Relaxed structures from a DFT study of interstitial B in a stack of amorphous HfO2 between TiN(001) electrodes with 5.2 more O per nm²

They can include metastable forms and reference structures, such as a clean host or a free molecule. Learned potentials proposed many of the starting structures, and made any amorphous part.

A periodic cell (BHf53N65O118Ti65), relaxed in r2SCAN:
302
Lattice="10.79 0 0 0 10.79 0 0.7237 -0.3621 28.615" pbc="T T T"
Ti 3.485 3.92 -0.002
N 2.126 10.19 0.027
Ti 4.366 10.647 0.034
N 3.923 1.886 0.132
Ti 10.118 3.103 0.06
N 9.706 5.189 0.085
N 3.03 6.048 0.099
N 7.234 6.856 0.125
Ti 2.527 8.13 0.069
N 8.885 9.347 0.116
N 6.37 0.231 0.208
N 10.495 1.062 0.229
N 8.013 2.695 0.229
N 1.39 3.519 0.199
N 5.571 4.377 0.186
N 0.546 7.684 0.17
N 4.787 8.546 0.162
Ti 6.424 0.241 2.236
N 8.453 0.625 2.224
Ti 10.485 1.006 2.244
N 1.813 1.456 2.192
Ti 3.938 1.884 2.232
N 5.97 2.287 2.233
Ti 8.003 2.689 2.235
N 10.108 3.119 2.202
N 3.481 3.95 2.178
Ti 5.565 4.346 2.222
N 7.636 4.779 2.196
Ti 9.701 5.212 2.246
N 0.981 5.609 2.194
Ti 3.047 6.025 2.219
N 5.144 6.448 2.185
Ti 7.241 6.857 2.233
N 9.282 7.271 2.194
Ti 0.522 7.716 2.214
N 2.633 8.116 2.167
Ti 4.746 8.532 2.204
N 6.815 8.938 2.195
Ti 8.901 9.352 2.218
N 0.14 9.765 2.246
Ti 2.159 10.186 2.208
N 4.297 10.595 2.187
Ti 1.413 3.513 2.255
N 6.387 0.21 4.344
Ti 1.81 1.453 4.327
N 3.894 1.87 4.332
N 8.048 2.697 4.348
Ti 10.115 3.111 4.321
Ti 3.48 3.94 4.309
N 5.556 4.356 4.325
Ti 7.64 4.773 4.334
N 9.704 5.191 4.335
Ti 0.977 5.602 4.324
N 3.062 6.018 4.313
Ti 5.14 6.436 4.339
N 7.217 6.852 4.312
N 0.57 7.684 4.332
Ti 2.652 8.104 4.316
N 4.724 8.516 4.306
Ti 6.795 8.93 4.348
N 8.873 9.346 4.333
N 2.229 10.178 4.315
Ti 4.303 10.591 4.317
Ti 8.465 0.626 4.371
N 10.53 1.042 4.356
Ti 5.977 2.276 4.398
N 1.403 3.53 4.351
Ti 9.291 7.271 4.37
Ti 0.152 9.768 4.389
Ti 3.873 1.872 6.443
Ti 1.403 3.516 6.441
Ti 5.569 4.322 6.422
Ti 9.721 5.155 6.44
Ti 3.042 5.973 6.407
N 5.141 6.418 6.432
Ti 7.235 6.845 6.402
Ti 0.585 7.679 6.445
Ti 4.719 8.521 6.405
Ti 2.245 10.203 6.426
Ti 6.396 0.206 6.459
N 8.469 0.624 6.51
Ti 10.539 1.068 6.461
N 1.818 1.461 6.498
N 5.98 2.271 6.503
Ti 8.08 2.683 6.452
N 10.131 3.115 6.482
N 3.483 3.929 6.486
N 7.639 4.765 6.479
N 0.986 5.597 6.48
N 9.299 7.27 6.491
N 2.65 8.094 6.455
N 6.794 8.92 6.496
Ti 8.86 9.371 6.451
N 0.165 9.763 6.504
N 4.314 10.588 6.498
N 3.038 5.971 8.445
N 6.41 0.179 8.54
N 3.874 1.861 8.491
N 8.053 2.693 8.524
N 5.604 4.301 8.548
N 9.691 5.188 8.509
Ti 5.16 6.37 8.5
N 7.218 6.841 8.464
N 4.702 8.499 8.492
N 2.278 10.192 8.51
N 10.562 1.064 8.551
Ti 6.021 2.268 8.576
N 1.424 3.522 8.586
Ti 9.248 7.303 8.578
N 0.61 7.701 8.577
Ti 2.712 8.09 8.559
N 8.853 9.341 8.559
Ti 10.988 9.789 8.618
Ti 7.663 4.791 8.693
Ti 1.02 5.569 8.721
Ti 6.713 8.892 8.664
Ti 4.279 10.636 8.731
Ti 8.5 0.595 8.83
Ti 1.818 1.471 8.819
Ti 3.481 3.896 8.789
Ti 10.092 3.114 8.921
O 4.999 6.115 10.344
O 0.743 5.726 10.528
O 9.395 7.325 10.548
O 2.765 7.995 10.487
O 0.294 9.736 10.507
O 8.681 0.693 10.624
O 5.935 2.094 10.611
O 3.812 3.703 10.627
O 7.635 4.935 10.586
O 6.368 8.562 10.611
O 4.569 0.16 10.658
O 9.873 3.352 10.666
O 1.873 1.399 10.762
B 5.723 0.784 11.067
Hf 0.804 7.815 11.171
Hf 5.746 4.444 11.351
Hf 9.647 5.287 11.533
Hf 4.504 7.687 11.535
Hf 8.003 8.325 11.755
O 6.586 0.259 12.021
Hf 0.763 0.211 12.086
Hf 3.375 2.268 12.153
Hf 8.322 1.648 12.346
O 7.147 3.216 12.578
O 5.603 6.178 12.639
O 10.859 6.728 12.666
O 1.502 9.185 12.658
O 9.496 9.213 12.698
O 8.3 6.592 12.794
O 3.02 6.888 12.836
O 4.418 9.123 12.949
O 10.268 1.521 12.983
O 2.189 3.637 13.013
O 4.686 3.787 13.062
O 9.915 4.285 13.197
O 2.225 0.996 13.27
O 6.937 8.521 13.547
O 4.706 1.316 13.64
Hf 3.237 5.29 13.985
Hf 5.938 10.247 13.958
Hf 9.729 7.667 14.095
Hf 0.499 3.315 14.177
Hf 2.767 8.688 14.218
O 7.434 1.172 14.273
Hf 6.642 6.454 14.375
Hf 6.169 2.921 14.453
O 7.298 4.605 14.781
O 1.484 5.021 15.011
O 0.742 7.907 14.979
O 4.873 5.371 15.187
O 4.338 9.948 15.223
Hf 3.201 1.033 15.259
O 1.846 10.182 15.292
O 8.553 6.626 15.478
O 3.119 7.069 15.458
O 9.205 9.052 15.494
O 1.64 2.243 15.67
O 10.075 0.792 15.868
O 4.693 2.511 15.915
O 10.06 3.425 15.861
O 6.777 10.062 15.94
O 6.155 7.449 16.122
Hf 10.955 9.673 16.312
O 7.316 2.738 16.374
Hf 8.634 4.678 16.403
Hf 8.172 0.79 16.481
Hf 1.305 6.57 16.553
Hf 4.536 6.463 17.05
Hf 7.863 8.289 17.038
O 3.517 0.48 17.218
Hf 11.085 2.135 17.245
O 10.431 5.608 17.201
Hf 5.067 9.882 17.283
O 0.58 8.142 17.537
O 3.986 8.305 17.632
Hf 5.654 2.788 17.707
O 8.948 9.961 17.748
O 5.751 4.809 17.813
O 2.708 5.872 17.848
O 0.723 0.167 17.876
O 6.438 0.834 17.914
O 9.269 1.723 18.137
O 8.141 6.688 18.211
O 8.363 4.334 18.347
O 6.483 8.9 18.46
O 1.746 2.268 18.645
Hf 2.604 0.434 19.051
Hf 9.91 5.94 19.133
O 4.503 2.061 19.237
O 4.895 6.518 19.344
O 10.661 3.934 19.385
O 4.53 10.258 19.435
Hf 10.038 10.507 19.429
Hf 6.823 5.484 19.587
O 6.772 2.902 19.665
Hf 8.849 2.883 19.87
O 9.634 8.362 19.856
Hf 6.253 0.683 19.993
Hf 2.902 6.126 19.996
O 0.905 6.562 19.968
O 1.272 9.907 19.964
O 2.938 4.13 20.125
O 8.282 0.705 20.346
Hf 5.224 8.384 20.265
O 10.569 1.529 20.471
Hf 1.269 2.976 20.621
O 8.649 5.085 20.624
O 7.12 7.302 20.555
O 3.047 8.035 20.767
O 2.633 1.341 20.864
Hf 4.448 3.061 21.02
Hf 0.759 8.324 21.082
O 5.636 4.692 21.32
O 6.416 9.775 21.259
Hf 8.464 8.454 21.622
O 10.112 9.897 21.557
O 5.502 1.453 21.749
O 8.9 2.903 21.977
O 0.57 4.333 22.018
O 2.96 5.928 22.125
O 9.884 7.135 22.095
O 5.207 7.434 22.149
Hf 9.56 0.976 22.365
O 3.866 9.998 22.403
O 2.985 3.014 22.521
Hf 9.436 5 22.668
Hf 2.716 0.817 22.871
O 0.69 1.379 22.99
O 1.393 8.365 23.02
O 8.132 10.32 22.965
Hf 3.463 7.866 23.073
Hf 5.799 -0.151 23.176
Hf 5.874 5.621 23.171
O 7.732 6.041 23.165
Hf 2.005 4.739 23.464
O 4.226 1.176 24.197
O 10.899 5.741 24.181
O 6.433 3.805 24.253
O 6.806 1.158 24.398
O 9.293 3.902 24.415
O 3.938 4.5 24.39
O 9.441 1.186 24.53
O 6.576 9.206 24.455
O 1.876 -0.049 24.574
O 2.421 6.616 24.613
O 4.97 6.8 24.568
O 9.658 8.825 24.59
O 4.046 9.09 24.677
O 1.209 3.337 24.824
Hf 11.23 7.708 24.789
Hf 4.901 2.828 25.111
Hf 8.315 10.16 25.126
Hf 11.405 1.437 25.232
Hf 7.939 2.628 25.256
Hf 10.519 4.598 25.961
Hf 5.599 8.259 25.962
Hf 3.687 5.766 26.073
Hf 2.972 9.92 26.116
O 1.247 8.821 26.369
O 6.261 2.528 26.573
O 10.203 6.655 26.563
O 10.265 -0.196 26.728
O 2.289 1.035 26.747
O 8.089 0.967 26.737
O 8.516 4.187 26.74
O 1.716 5.223 26.75
O 7.529 8.793 26.72
O 10.668 2.659 26.804
O 4.056 3.769 26.758
O 5.71 6.232 26.786
O 3.613 7.791 26.809
O 4.967 10.132 26.791
Ti 11.382 9.544 28.063
Ti 9.157 0.373 28.22
Ti 6.751 1.882 28.24
Ti 10.037 6.857 28.38
Ti 8.324 4.407 28.538
Ti 2.489 1.128 28.59
Ti 1.707 5.213 28.597
Ti 5.916 6.095 28.585
Ti 7.563 8.589 28.553

A periodic cell (Hf53N65O118Ti65), relaxed in r2SCAN:
301
Lattice="10.79 0 0 0 10.79 0 0.7237 -0.3621 28.615" pbc="T T T"
Ti 10.09 3.149 0.04
N 2.105 10.226 0.031
Ti 4.339 10.68 0.016
N 3.895 1.925 0.128
N 9.68 5.224 0.089
N 3.005 6.083 0.115
N 7.209 6.896 0.12
Ti 2.496 8.172 0.054
N 8.86 9.389 0.114
N 6.346 0.271 0.201
N 10.474 1.108 0.233
N 7.989 2.739 0.225
N 1.364 3.556 0.198
N 5.545 4.416 0.177
N 0.522 7.721 0.164
N 4.761 8.587 0.17
Ti 6.395 0.286 2.23
N 8.427 0.671 2.23
Ti 10.459 1.051 2.239
N 1.785 1.5 2.192
Ti 3.909 1.927 2.225
N 5.944 2.332 2.218
Ti 7.98 2.732 2.233
N 10.082 3.163 2.203
N 3.455 3.996 2.175
Ti 5.539 4.395 2.223
N 7.608 4.825 2.195
Ti 9.672 5.256 2.247
N 0.953 5.654 2.193
Ti 3.02 6.067 2.223
N 5.117 6.493 2.187
Ti 7.22 6.905 2.231
N 9.256 7.317 2.19
Ti 0.492 7.759 2.215
N 2.606 8.16 2.166
Ti 4.725 8.576 2.206
N 6.789 8.983 2.189
Ti 8.872 9.399 2.218
Ti 2.132 10.232 2.213
N 4.27 10.64 2.174
Ti 1.387 3.558 2.253
N 0.115 9.811 2.252
N 6.355 0.264 4.349
Ti 1.79 1.501 4.325
N 3.866 1.92 4.337
N 8.013 2.75 4.346
Ti 10.087 3.163 4.323
Ti 3.455 3.99 4.309
N 5.527 4.406 4.33
Ti 7.606 4.819 4.339
N 9.677 5.243 4.33
Ti 0.957 5.655 4.318
N 3.036 6.07 4.319
Ti 5.112 6.49 4.334
N 7.191 6.905 4.314
N 0.542 7.734 4.334
Ti 2.627 8.155 4.318
N 4.695 8.569 4.319
Ti 6.768 8.987 4.336
N 8.844 9.396 4.345
N 2.203 10.226 4.32
Ti 4.272 10.642 4.3
Ti 8.432 0.68 4.392
N 10.503 1.093 4.355
Ti 5.941 2.33 4.357
N 1.377 3.581 4.352
Ti 9.262 7.323 4.353
Ti 0.123 9.817 4.392
Ti 8.021 2.74 6.446
Ti 1.39 3.581 6.447
Ti 5.516 4.37 6.428
Ti 9.703 5.219 6.428
Ti 3.018 6.036 6.42
N 5.112 6.482 6.449
Ti 7.205 6.91 6.405
Ti 0.548 7.724 6.45
Ti 4.7 8.594 6.414
Ti 2.238 10.248 6.436
N 4.279 10.641 6.449
Ti 6.317 0.272 6.47
N 8.432 0.683 6.525
Ti 10.529 1.135 6.461
N 1.797 1.517 6.491
Ti 3.858 1.923 6.47
N 5.938 2.331 6.492
N 10.098 3.17 6.47
N 3.454 3.988 6.467
N 7.604 4.822 6.468
N 0.964 5.651 6.471
N 9.267 7.328 6.489
N 2.626 8.148 6.47
N 6.763 8.986 6.477
Ti 8.815 9.416 6.461
N 10.925 9.818 6.512
N 7.201 6.903 8.441
N 6.34 0.281 8.548
N 10.55 1.125 8.526
N 3.847 1.935 8.511
N 8.002 2.748 8.518
N 5.555 4.383 8.517
N 9.667 5.244 8.489
N 3.035 6.029 8.471
N 0.565 7.745 8.514
N 4.68 8.561 8.549
N 2.221 10.231 8.523
N 1.395 3.586 8.58
Ti 5.141 6.46 8.557
Ti 2.659 8.131 8.64
N 8.819 9.418 8.623
Ti 10.988 9.845 8.616
Ti 8.445 0.737 8.699
Ti 7.632 4.831 8.657
Ti 9.229 7.313 8.68
Ti 1.789 1.548 8.831
Ti 5.94 2.317 8.813
Ti 0.961 5.627 8.786
Ti 6.699 8.958 8.762
Ti 10.074 3.17 8.915
Ti 3.456 4.005 8.894
Ti 4.255 -0.103 9.002
O 5.208 6.26 10.393
O 7.646 4.937 10.519
O 0.673 5.754 10.544
O 9.395 7.444 10.537
O 2.606 7.931 10.495
O 6.788 8.837 10.542
O 10.926 9.758 10.541
O 8.711 0.724 10.571
O 5.706 2.427 10.605
O 9.81 3.277 10.635
O 4.214 0.179 10.706
O 1.921 1.464 10.694
O 3.748 3.923 10.672
Hf 8.616 9.5 11.123
Hf 5.838 4.413 11.371
Hf 0.62 7.737 11.4
Hf 4.242 7.468 11.678
Hf 9.449 5.143 11.763
Hf 3.842 1.97 11.957
Hf 1.104 0.158 12.057
Hf 8.661 1.75 12.477
O 7.262 3.174 12.483
O 7.621 10.613 12.533
O 9.833 8.942 12.612
O 1.659 9.079 12.61
O 5.296 5.992 12.808
O 10.69 6.464 12.783
O 2.826 6.726 12.869
O 10.621 1.308 12.987
O 2.399 3.34 13.013
O 4.84 3.562 13.043
O 8.187 6.083 12.992
O 4.61 8.873 12.974
O 2.694 0.728 13.137
O 9.852 3.758 13.127
O 5.131 1.085 13.549
Hf 3.398 5.029 13.846
O 7.207 8.207 13.811
Hf 6.2 9.941 13.88
Hf 9.382 7.549 14.008
Hf 0.71 3.237 14.155
Hf 2.772 8.632 14.299
O 7.88 1.437 14.393
Hf 6.326 2.741 14.412
Hf 6.562 6.324 14.459
O 7.231 4.48 14.868
O 1.617 4.925 14.913
O 0.659 7.829 14.921
Hf 3.391 0.91 15.172
O 4.397 9.826 15.197
O 4.754 5.309 15.294
O 1.869 10.129 15.266
O 1.742 2.074 15.542
O 9.175 8.919 15.503
O 8.466 6.487 15.63
O 3.117 7.175 15.61
O 10.143 0.654 15.843
O 4.786 2.399 15.826
O 10.18 3.315 15.825
O 6.834 10.088 15.872
O 6.1 7.427 16.218
Hf 10.951 9.529 16.257
Hf 8.686 4.516 16.38
Hf 1.281 6.507 16.442
Hf 8.245 0.763 16.478
O 7.386 2.689 16.505
Hf 7.884 8.211 17.046
Hf 11.185 1.978 17.122
Hf 4.491 6.432 17.126
O 3.576 0.43 17.176
O 10.455 5.494 17.159
Hf 5.117 9.834 17.252
O 0.529 8.006 17.525
Hf 5.664 2.76 17.671
O 8.992 9.912 17.725
O 0.805 0.046 17.831
O 5.749 4.771 17.841
O 6.429 0.774 17.885
O 2.646 5.866 17.876
O 4.058 8.291 17.863
O 9.388 1.677 18.127
O 8.4 4.335 18.344
O 8.179 6.71 18.318
O 6.539 8.921 18.481
O 1.748 2.227 18.604
Hf 2.651 0.41 19.023
Hf 9.958 5.912 19.068
O 4.511 2.056 19.211
O 10.68 3.953 19.429
O 4.893 6.447 19.389
O 4.554 10.276 19.447
Hf 10.085 10.508 19.389
O 6.814 2.829 19.619
Hf 6.862 5.486 19.582
Hf 8.883 2.862 19.843
O 9.657 8.418 19.86
Hf 6.286 0.664 19.95
Hf 2.875 6.125 19.992
O 0.881 6.561 20.031
O 1.31 9.916 19.978
O 2.941 4.126 20.134
Hf 5.218 8.37 20.178
O 8.318 0.664 20.319
O 10.589 1.528 20.477
Hf 1.271 2.977 20.583
O 8.672 5.088 20.619
O 7.111 7.299 20.567
O 2.655 1.348 20.848
O 3.038 8.028 20.784
Hf 4.459 3.04 20.996
Hf 0.753 8.346 21.082
O 6.413 9.752 21.245
O 5.669 4.644 21.315
Hf 8.455 8.509 21.561
O 10.155 9.923 21.575
O 5.525 1.441 21.729
O 8.895 2.894 21.953
O 0.583 4.309 22.031
O 2.978 5.92 22.136
O 9.833 7.177 22.137
O 5.205 7.426 22.135
Hf 9.573 0.979 22.341
O 3.868 10.003 22.413
O 3.032 3.001 22.55
Hf 9.425 5.015 22.631
Hf 2.718 0.833 22.852
O 8.13 10.328 22.943
O 0.696 1.412 23.003
Hf 3.467 7.869 23.041
O 1.391 8.381 23.023
Hf 5.805 -0.145 23.115
Hf 5.852 5.63 23.127
O 7.713 5.974 23.19
Hf 2.005 4.735 23.444
O 4.226 1.163 24.203
O 6.405 3.775 24.24
O 10.884 5.757 24.174
O 6.818 1.133 24.398
O 9.289 3.9 24.402
O 3.929 4.516 24.401
O 6.557 9.211 24.434
O 9.433 1.195 24.523
O 1.861 -0.028 24.571
O 2.406 6.621 24.612
O 4.962 6.805 24.567
O 9.652 8.864 24.624
Hf 11.215 7.731 24.74
O 4.01 9.078 24.682
O 1.207 3.365 24.846
Hf 4.865 2.833 25.092
Hf 8.282 10.188 25.096
Hf 11.39 1.464 25.201
Hf 7.912 2.64 25.217
Hf 10.497 4.619 25.928
Hf 5.578 8.278 25.926
Hf 3.669 5.79 26.049
Hf 2.952 9.942 26.092
O 1.227 8.844 26.364
O 6.232 2.532 26.562
O 10.175 6.672 26.566
O 10.263 -0.164 26.741
O 8.084 1 26.737
O 2.276 1.067 26.746
O 8.488 4.217 26.728
O 7.5 8.825 26.718
O 10.646 2.685 26.804
O 4.035 3.794 26.763
O 1.695 5.255 26.756
O 5.689 6.265 26.794
O 3.591 7.811 26.818
O 4.945 10.156 26.786
Ti 11.358 9.576 28.034
Ti 9.136 0.415 28.209
Ti 6.727 1.922 28.225
Ti 10.012 6.889 28.363
Ti 8.297 4.444 28.51
Ti 7.539 8.631 28.537
Ti 2.464 1.166 28.573
Ti 4.189 3.596 28.595
Ti 1.683 5.255 28.585
Ti 5.89 6.134 28.582
